Relaxed surfaces of Ag2GeTeO6 (R3)

Miller indices refer to the conventional cell with roughly a = 5.2 Å, c = 17.2 Å. A slab's termination, or an adsorbate's site, needn't be the most stable one. Unless it was free, the lattice is the bulk crystal's, which may come from another functional.

A (0001) slab (6 Ag, 3 Ge, 18 O and 3 Te atoms), relaxed in r2SCAN with the first 12 atoms held:
30
Lattice="5.115 0 0 -2.5575 4.4297 0 0 0 30.6405" pbc="T T F"
Ag 0 0 12.078
Ag 0 2.953 12.881
O 3.577 0.205 14.221
O 0.946 1.229 14.221
O 3.149 2.996 14.221
Te 2.557 1.477 15.259
Ge 0 0 15.361
O 1.577 0.223 16.383
O 4.133 1.254 16.383
O 1.962 2.952 16.383
Ag 0 2.953 17.759
Ag 2.557 1.477 18.562
Ag 0 0 7.52
O 3.097 0.03 8.521
O 1.035 1.732 8.521
O 3.54 2.667 8.521
Ge 2.557 1.477 9.634
Te 0 2.953 9.591
O 1.949 0.007 10.69
O 4.134 1.684 10.69
O 1.589 2.739 10.69
O 0.607 1.511 19.924
O -1.552 3.148 19.924
O 0.945 4.2 19.924
Te 0 0 20.98
Ge 0 2.953 21.034
O -0.54 1.49 22.092
O 1.537 3.217 22.092
O -0.997 4.153 22.092
Ag 2.557 1.477 23.092
